Relaxed structures: amorphous As10Ge6Te76Se8

A learned potential made each cell by melting and quenching, and DFT then relaxed it at 0 K.

A cell of the glass, with its volume free (10 As, 6 Ge, 8 Se and 76 Te atoms), relaxed in r2SCAN+rVV10:
100
Lattice="15.1467 0 0 0 15.1467 0 0 0 15.1467" pbc="T T T"
Ge 6.938 10.866 0.034
Ge 10.486 6.507 0.197
Te 6.379 13.433 0.358
Te 2.906 4.711 0.742
Te 12.039 11.818 0.945
Te 1.473 7.95 1.137
Te 5.288 5.936 1.404
Te 2.797 0.499 1.461
Te 14.974 2.662 1.631
As 0.768 10.475 1.716
Te 8.79 13.908 1.779
Te 8.01 3.289 1.965
Te 4.381 8.677 1.951
As 12.637 3.771 2.252
Te 7.036 9.544 2.253
Se 9.881 6.738 2.496
Te 3.083 11.4 2.648
Te 13.914 13.117 2.551
As 10.287 10.824 2.684
Te 11.589 1.419 2.957
Te 4.276 2.35 3.001
Te 14.694 6.819 3.076
Te 11.555 8.523 3.184
Te 1.901 14.144 3.731
Te 8.278 1.363 3.964
Te 1.68 5.497 4.277
Te 5.678 0.448 4.491
Te 13.581 11.203 4.549
Se 11.073 11.889 4.688
Te 0.481 1.197 4.931
As 6.187 6.452 4.91
Te 12.881 5.725 5.261
Te 1.71 9.96 5.312
Te 5.318 12.018 5.353
Te 7.858 13.096 5.485
Te 11.732 2.116 5.689
Te 2.786 2.35 5.837
Te 8.62 6.869 5.831
Te 8.562 9.647 5.997
Te 8.465 3.405 6.097
Te 5.854 4.235 6.419
Te 4.553 7.917 6.363
Te 1.151 12.47 6.486
Te 13.114 8.135 6.64
Ge 1.099 5.945 6.797
Ge 6.098 9.942 6.85
Te 11.97 14.769 6.822
As 0.517 8.346 7.255
Te 14.338 4.317 7.593
Te 3.564 13.589 7.555
Se 3.099 5.398 7.913
Te 14.569 15.018 8.138
Te 8.512 0.535 8.308
Te 10.546 6.461 8.549
Te 13.184 10.889 8.502
Te 8.163 12.907 8.64
Te 5.911 1.481 8.766
Te 2.769 2.607 8.79
Te 11.488 2.706 9.26
Te 5.83 10.44 9.414
Te 8.676 4.726 9.599
Te 7.236 7.17 9.703
As 11.828 12.806 9.651
Te 2.196 14.976 9.671
Te 3.336 9.131 9.862
Te 0.302 3.588 10.182
Te 0.468 7.641 10.303
As 13.988 13.777 10.388
Te 4.777 6.215 10.491
Ge 14.723 10.146 10.489
Te 1.816 11.484 10.629
Te 9.964 0.634 10.78
Te 10.079 9.606 10.922
Te 11.815 6.925 10.956
Te 5.319 14.114 11.063
Te 12.7 4.186 11.274
Te 8.004 13.374 11.511
Te 6.713 2.699 11.691
As 11.402 11.73 11.862
Te 13.272 0.649 11.951
Se 13.493 10.76 12.479
Te 4.346 2.313 13.037
Te 1.039 7.577 13.088
Te 4.283 12.666 13.242
As 3.185 4.766 13.251
Te 5.281 6.314 13.313
Te 5.223 10.057 13.337
Ge 9.831 8.954 13.457
Se 8.229 3.588 13.713
Te 14.142 5.851 13.946
Se 8.617 6.955 13.854
Te 0.14 3.289 14.06
Te 1.13 13.802 14.247
Te 1.205 11.024 14.317
Te 13.542 14.368 14.304
Se 11.904 8.278 14.529
Se 9.23 11.036 14.464
Te 10.076 0.289 14.967
Te 11.494 4.062 15.007
As 7.808 1.683 15.054

A cell of the glass, with its volume free (10 As, 6 Ge, 8 Se and 76 Te atoms), relaxed in r2SCAN+rVV10:
100
Lattice="15.1128 0 0 0 15.1128 0 0 0 15.1128" pbc="T T T"
Te 4.649 15.09 0.226
Te 1.539 3.745 0.355
Te 13.083 6.215 0.62
Te 4.962 5.439 0.747
As 4.196 9.305 0.79
Te 14.55 12.563 0.818
Te 7.454 4.314 1.071
Te 8.31 14.569 1.126
Ge 5.263 12.762 1.333
Se 0.546 9.136 1.419
As 2.443 7.618 1.466
Te 12.173 14.808 1.823
Te 3.196 11.37 2.113
Te 6.098 8.092 2.255
Te 9.555 6.579 2.405
As 9.895 0.995 2.527
Te 11.991 8.028 2.533
Te 1.478 14.538 2.573
Te 7.843 10.373 2.91
Te 10.95 4.173 2.984
Te 7.13 2.425 3.113
Te 1.466 3.503 3.106
Te 3.773 0.869 3.482
Te 11.49 12.086 3.464
Te 14.464 5.249 3.616
Te 6.707 12.836 3.612
Te 13.136 1.536 3.678
Se 2.842 7.706 3.877
Te 14.53 9.592 4.427
As 9.608 14.765 4.612
Ge 0.626 7.278 4.668
Te 10.456 9.824 4.93
Te 4.424 4.109 4.985
Te 7.185 6.534 4.963
As 7.138 3.681 5.427
Te 3.931 12.558 5.496
Te 0.542 14.535 5.485
As 11.655 0.548 5.747
Te 10.357 3.964 5.685
Te 12.514 13.183 5.841
Ge 2.789 0.749 5.946
Te 7.577 0.801 5.861
Te 11.699 6.383 6.3
Te 12.816 9.502 6.624
Te 2.319 3.205 6.742
Te 5.092 6.297 6.806
Te 1.586 11.704 6.756
Se 0.893 6.734 6.997
Te 5.572 10.385 7.249
Te 8.91 11.671 7.395
Te 4.427 14.497 7.458
Te 14.259 2.88 7.614
Ge 13.942 5.528 7.553
Te 2.98 9.383 7.687
Te 9.027 7.715 7.858
Te 9.688 0.588 8.276
Te 14.383 14.928 8.263
Te 5.928 3.399 8.804
Te 6.471 8.222 8.923
Te 10.422 9.983 9.076
Te 8.705 3.576 9.167
Te 8.047 13.466 9.361
As 14.585 8.352 9.534
Te 12.234 3.304 9.734
Se 13.719 6.128 9.88
Te 3.195 6.177 10.031
Te 11.745 0.624 10.275
Te 0.967 14.339 10.299
Te 14.34 11.742 10.449
Te 5.122 1.355 10.479
Te 8.54 6.067 10.57
Te 11.603 12.569 10.581
Te 6.43 11.373 10.802
Ge 1.482 7.951 10.957
Te 2.286 10.483 11.12
Se 13.37 9.358 11.313
Te 1.202 3.131 11.38
Te 3.677 2.65 12.498
Te 9.148 9.913 12.489
Se 8.356 14.494 12.469
Te 4.458 5.749 12.627
Te 5.166 8.53 12.607
Te 14.943 1.087 12.66
Te 10.361 4.141 12.688
Te 7.565 4.564 12.785
Ge 6.547 12.919 12.859
Te 4.137 13.858 12.908
Te 0.821 7.055 13.317
Te 12.932 12.732 13.511
Te 11.455 6.987 13.613
As 2.019 10.515 13.786
Te 7.548 8.104 13.865
As 8.136 1.107 14.166
As 14.961 9.342 14.15
Se 1.323 12.804 14.187
Te 10.678 1.87 14.306
Te 14.113 2.815 14.837
Te 10.644 9.496 14.906
Se 6.711 11.61 14.892
Te 10.611 12.519 14.98

A cell of the glass, with its volume free (10 As, 6 Ge, 8 Se and 76 Te atoms), relaxed in r2SCAN+rVV10:
100
Lattice="15.189 0 0 0 15.189 0 0 0 15.189" pbc="T T T"
Te 8.477 5.908 0.085
Te 10.853 9.108 0.204
Te 3.562 2.324 0.28
As 15.09 2.648 0.337
Te 5.718 4.321 0.287
Te 2.138 10.061 0.58
Te 7.949 12.171 0.941
Te 12.896 3.863 0.957
Te 13.367 8.11 1.04
Te 12.798 14.05 1.123
Te 1.829 4.313 1.315
Te 5.961 8.668 1.277
Ge 0.684 12.072 1.414
Te 5.153 12.872 1.387
Te 7.189 1.768 1.645
Te 2.206 14.242 1.663
Te 10.504 1.14 2.37
Ge 7.812 10.023 2.515
Se 9.903 8.983 2.751
Te 8.277 4.477 3.169
Te 13.198 1.695 3.26
Te 13.647 9.321 3.516
Te 5.462 4.697 3.699
Te 0.623 7.151 3.828
As 2.222 9.293 3.756
Te 14.772 11.992 3.784
Te 4.611 8.243 3.925
Te 10.344 14.073 3.925
Te 4.777 1.262 4.007
Te 0.921 14.952 3.994
Te 2.401 4.831 4.322
Te 12.807 4.196 4.437
Te 6.107 13.995 4.394
Se 7.298 10.516 4.79
As 9.376 5.963 5.186
As 9.616 11.054 5.291
Te 4.076 12.283 5.337
Te 8.226 2.177 5.69
Te 2.916 0.866 6.104
Se 7.463 6.918 6.18
As 8.993 14.825 6.16
Ge 6.026 4.856 6.376
Te 2.382 9.78 6.422
Te 3.656 6.219 6.687
Te 11.804 6.978 6.697
Te 12.537 12.81 6.652
Ge 9.789 4.028 6.76
Te 12.286 3.314 7.038
Te 10.252 9.364 7.224
Te 13.572 10.37 7.382
Se 0.753 11.502 7.389
Te 8.63 12.048 7.595
Te 15.152 5.424 7.737
Se 10.623 0.25 7.865
Te 4.523 2.204 8.148
As 2.341 4.351 8.072
Te 4.162 13.06 8.087
Te 7.007 1.047 8.385
Te 0.059 14.666 8.616
As 10.853 13.162 8.691
Te 0.888 7.87 8.772
As 4.776 10.615 8.822
Te 8.592 4.522 9.039
Te 12.286 7.321 9.44
Te 0.8 1.822 9.738
Te 5.219 7.136 9.821
Te 7.568 8.741 9.964
Se 2.92 9.799 10.246
Te 12.314 3.097 10.384
Te 2.749 4.989 10.617
Te 10.694 5.288 10.687
Te 13.306 13.412 10.69
As 0.489 6.374 10.909
Te 10.853 10.339 10.946
Te 6.203 11.206 10.925
Te 6.456 0.283 11.116
Te 1.719 11.881 11.126
Te 4.305 13.618 11.303
Te 10.285 1.137 11.382
Se 6.098 3.749 11.504
Te 8.864 13.796 11.523
As 13.796 0.414 12.143
Ge 5.926 6.091 12.09
Te 14.793 10.006 12.136
Te 2.13 1.732 12.387
Te 12.13 8.504 12.603
Te 8.189 7.362 12.668
Te 11.243 12.515 12.681
Te 1.205 7.914 12.97
Te 15.005 3.687 13.094
Te 0.751 14.632 13.347
Ge 6.977 2.917 13.548
Te 12.741 5.467 13.805
Te 11.845 0.279 13.923
Te 9.482 3.654 13.923
Te 4.16 6.277 13.979
Te 7.74 9.955 14.25
Te 3.634 11.929 14.341
Te 6.256 0.554 14.432
Se 14.204 12.355 14.9

A cell of the glass, with its volume free (10 As, 6 Ge, 8 Se and 76 Te atoms), relaxed in r2SCAN+rVV10:
100
Lattice="15.2733 0 0 0 15.2733 0 0 0 15.2733" pbc="T T T"
Te 10.052 5.312 0.092
Te 4.471 2.19 0.249
Te 1.248 5.489 0.164
As 8.665 15.238 0.461
Se 3.65 8.67 0.847
Te 14.76 0.091 0.851
Te 2.24 12.352 1.129
Te 5.626 5.951 1.191
Se 13.214 3.382 1.453
Te 12.076 7.386 1.489
Te 12.392 14.022 1.518
Te 9.003 12.899 1.659
Te 7.078 3.621 1.768
Te 5.247 15.198 1.884
Te 1.678 7.327 2.216
As 6.693 9.123 2.258
Ge 3.453 10.452 2.429
Se 9.091 9.737 2.558
As 14.317 1.739 2.871
Te 1.473 2.815 2.925
Ge 12.827 5.237 2.931
Te 2.655 14.188 3.127
As 9.963 7.569 3.182
Te 14.758 10.013 3.228
Se 5.6 10.991 3.377
Te 9.421 1.11 3.795
Te 13.512 12.475 4.072
As 8.514 13.923 4.08
Te 14.915 6.261 4.229
Te 6.743 7.211 4.151
Te 5.889 1.01 4.392
Te 1.916 9.712 4.494
As 11.283 4.267 4.587
Te 3.663 4.759 4.64
As 1.106 4.182 5.143
Se 11.258 8.351 5.072
Te 0.636 13.365 5.136
As 10.308 13.021 5.636
Te 11.829 15.183 5.588
Te 4.345 7.259 5.807
Te 3.667 0.316 5.994
Te 13.186 3.276 6.051
Te 7.683 4.438 6.119
Ge 11.259 6.187 6.117
Te 8.527 1.821 6.593
Te 0.371 0.669 6.853
Te 14.379 8.887 6.921
Te 8.847 9.684 7.128
Te 4.549 12.468 7.127
Te 8.442 13.794 7.352
Te 3.778 2.697 7.544
Se 4.849 9.9 7.509
Te 13.477 6.113 7.57
Te 9.488 5.668 7.916
Te 13.53 14.463 7.86
Te 1.928 6.962 7.954
Te 2.044 12.414 8.207
Te 0.619 2.916 8.791
Ge 6.843 9.714 8.789
Te 10.818 9.871 9.008
Te 14.525 10.144 9.318
Se 6.97 7.417 9.351
Te 7.468 2.449 9.452
Te 11.398 0.919 9.577
Te 11.585 7.305 9.695
Te 9.969 13.752 9.706
Te 3.327 5.358 9.763
Te 6.098 0.064 9.94
Te 3.612 1.3 9.999
Te 13.463 3.421 10.053
Te 1.651 8.957 10.222
Te 7.045 11.475 10.703
Ge 5.251 6.768 10.838
Te 2.94 12.794 10.825
Te 9.617 2.445 11.182
Te 15.036 15.211 11.444
Te 14.947 6.536 11.798
Se 4.321 8.555 12.116
Te 6.528 5.066 12.34
Te 1.514 10.967 12.414
Te 13.934 2.312 12.611
Ge 6.306 9.792 12.559
Te 13.957 12.324 12.673
Te 11.315 13.502 12.683
Te 10.78 6.345 12.872
Te 2.159 15.118 12.879
As 13.177 9.734 13.195
Te 9.636 10.783 13.199
Te 7.685 14.767 13.297
Te 8.236 8.284 13.461
Te 13.281 5.214 13.599
As 1.298 7.443 13.612
Te 5.237 13.671 13.917
Te 4.347 5.082 14.114
Te 8.326 3.164 14.624
Te 11.131 0.264 14.68
Te 1.776 1.957 14.746
Te 5.869 11.133 14.745
Te 15.125 9.276 14.884
Te 11.523 10.28 15.139

A cell of the glass, with its volume free (10 As, 6 Ge, 8 Se and 76 Te atoms), relaxed in r2SCAN+rVV10:
100
Lattice="15.1966 0 0 0 15.1966 0 0 0 15.1966" pbc="T T T"
Te 1.744 3.717 0.081
Te 14.156 3.77 0.167
Se 14.362 11.565 0.251
Te 12.454 14.988 0.302
Te 3.786 7.366 0.684
Te 10.121 7.659 0.674
Te 10.365 11.452 0.714
Te 5.339 11.675 0.744
Te 10.694 2.67 0.896
As 14.419 6.93 1.076
Ge 1.279 11.78 1.344
Te 8.845 4.602 1.538
Te 7.484 0.415 2.1
Se 13.887 9.139 2.126
Te 5.573 6.451 2.529
Te 3.872 15.137 2.486
Te 14.054 2.411 2.619
Te 6.619 2.982 2.555
Te 7.007 9.125 2.63
Te 1.251 14.127 2.636
Te 8.317 11.803 2.746
Te 0.978 6.128 2.933
As 9.169 7.751 3.111
Se 12.174 5.92 3.209
Te 1.037 10.021 3.316
Te 12.496 13.361 3.449
As 11.039 0.397 3.634
Te 3.086 2.307 3.725
Ge 14.183 4.691 3.836
Te 10.711 9.697 4.04
Ge 12.79 8.076 4.061
Te 3.914 10.133 4.402
As 8.699 14.837 4.378
Te 5.756 12.399 4.671
Se 7.503 5.146 5.092
Te 10.22 3.202 5.391
As 8.072 1.707 5.585
Se 11.826 1.21 5.723
Te 1.799 13.316 5.7
Se 3.896 5.709 6.098
Te 14.007 8.585 6.238
Te 12.878 12.841 6.156
Te 0.261 0.271 6.291
As 5.696 4.121 6.422
Te 14.006 4.471 6.373
Ge 0.63 6.575 6.413
Te 2.327 2.199 6.461
Te 10.091 12.811 6.697
Te 10.694 6.797 7.032
Te 6.979 8.722 7.033
Ge 8.126 6.408 7.05
Te 3.021 9.71 7.082
Te 10.245 9.643 7.178
Te 6.694 12.273 7.227
Ge 4.617 7.64 7.365
Te 8.242 1.033 8.188
Te 5.55 14.692 8.175
Te 3.054 13.155 8.475
Te 6.9 4.79 8.716
Te 0.132 2.923 8.876
Se 0.466 6.853 8.905
Te 10.066 14.201 9.066
As 1.947 5.006 9.193
Te 4.036 2.076 9.382
Te 14.797 13.572 9.588
Se 4.314 6.968 9.659
As 2.057 0.11 9.85
Te 12.843 4.833 9.906
Te 9.418 10.035 9.948
Te 11.193 7.096 10.127
Te 2.833 8.967 10.351
Te 13.586 9.725 10.531
Te 11.483 11.569 10.909
Te 13.393 0.267 11.104
Te 5.058 10.549 11.343
Te 0.376 11.564 11.387
Te 7.388 0.52 11.579
Te 0.395 2.106 11.6
Te 5.778 2.731 11.644
Te 11.178 3.126 11.553
Te 3.192 13.809 11.678
Te 2.063 4.725 11.832
Te 6.743 8.389 12.044
Te 14.675 6.043 12.442
Te 7.804 12.09 12.437
Te 8.297 5.494 12.456
Te 11.879 7.197 12.893
Te 4.793 6.75 13.32
As 10.668 4.904 13.49
Te 9.252 1.734 13.695
Te 14.141 13.498 13.765
Te 8.76 9.874 14.189
Te 3.504 15.184 14.183
Te 0.597 7.922 14.278
Te 6.412 13.633 14.303
Te 2.935 11.217 14.629
Te 10.026 14.123 14.557
Te 1.035 1.047 14.733
Te 5.555 3.075 14.685
As 6.898 5.4 14.743

A cell of the glass, with its volume free (10 As, 6 Ge, 8 Se and 76 Te atoms), relaxed in r2SCAN+rVV10:
100
Lattice="15.1846 0 0 0 15.1846 0 0 0 15.1846" pbc="T T T"
As 5.085 8.819 0.223
Se 8.718 13.16 0.464
Ge 6.925 14.764 0.504
Te 4.342 5.366 0.61
Se 8.192 1.572 0.85
Se 5.415 11.18 0.868
Te 1.76 14.256 0.903
Te 12.423 10.726 1.225
Te 13.541 3.929 1.275
Te 7.918 5.757 1.328
Te 1.727 10.518 1.879
Te 9.781 9.842 1.968
Te 14.954 0.448 2.235
Te 13.827 6.777 2.256
Te 3.943 1.364 2.527
Te 2.338 4.248 2.543
As 4.951 7.879 2.534
Te 5.489 14.114 2.556
Te 10.1 6.305 2.948
Te 11.944 13.48 3.031
Te 6.509 4.351 3.25
Te 10.862 3.66 3.369
Te 2.529 8.352 3.432
Te 6.65 9.894 3.37
Te 13.571 9.362 3.575
Te 15.037 3.405 4.086
Se 7.858 1.052 4.244
Ge 8.563 3.311 4.521
Te 10.08 12.089 4.513
Te 15.002 12.235 4.722
Te 11.893 0.46 4.95
Te 0.23 15 4.906
Te 3.343 0.966 5.18
Te 14.445 5.882 5.173
Se 8.036 8.67 5.224
Te 5.643 6.562 5.436
Te 3.188 5.237 5.593
Te 11.691 8.275 5.758
As 9.405 15.154 5.795
As 5.396 2.459 6.109
Te 11.429 10.936 6.661
Te 4.618 8.875 6.833
Te 7.221 12.164 6.765
Te 0.814 8.871 6.902
Te 8.276 4.063 7.014
Te 3.167 12.683 7.007
Ge 0.829 11.527 7.059
As 7.156 9.541 7.277
Te 6.234 0.576 7.732
Te 9.687 1.698 7.824
Te 11.875 4.191 7.845
Te 11.357 14.108 7.913
Te 4.198 3.839 7.979
Te 10.146 7.265 8.162
Te 14.7 14.946 8.221
Te 14.424 5.232 8.349
Te 1.856 1.237 8.475
Te 2.218 6.756 8.941
Te 14.229 8.997 9.054
Te 14.608 11.892 9.232
Te 7.377 12.778 9.415
Te 3.771 12.741 9.652
Te 10.368 9.462 9.761
Te 5.698 2.015 10.039
Te 5.062 9.446 9.982
Te 6.321 6.465 10.198
Te 10.111 13.184 10.273
As 3.055 0.008 10.498
Te 13.097 0.637 10.481
As 11.618 3.835 10.551
Te 7.757 4.002 10.596
As 2.511 8.845 10.583
Te 14.025 4.72 11.185
Te 2.2 4.907 11.151
Te 10.165 5.8 11.537
As 0.161 1.53 11.586
Te 12.007 8.26 11.748
Se 1.195 14.506 11.829
Te 9.029 0.387 11.903
Ge 2.958 7.093 12.33
Te 13.45 10.742 12.357
As 5.278 10.089 12.588
Se 6.794 11.989 12.576
Te 5.524 6.562 12.865
Te 11.428 1.38 13.039
Te 2.88 11.182 12.981
Te 5.366 14.862 13.533
Te 7.996 2.685 13.672
Te 11.411 12.021 13.724
Te 5.134 2.408 13.845
Te 14.52 1.874 14.065
Se 1.49 7.548 14.156
Te 13 14.452 14.345
Te 11.637 4.925 14.6
Te 8.888 9.18 14.624
Ge 7.457 11.36 14.782
Te 2.182 3.753 14.86
Te 12.534 7.519 14.891
Ge 2.747 9.421 14.926
Te 0.053 12.406 14.91
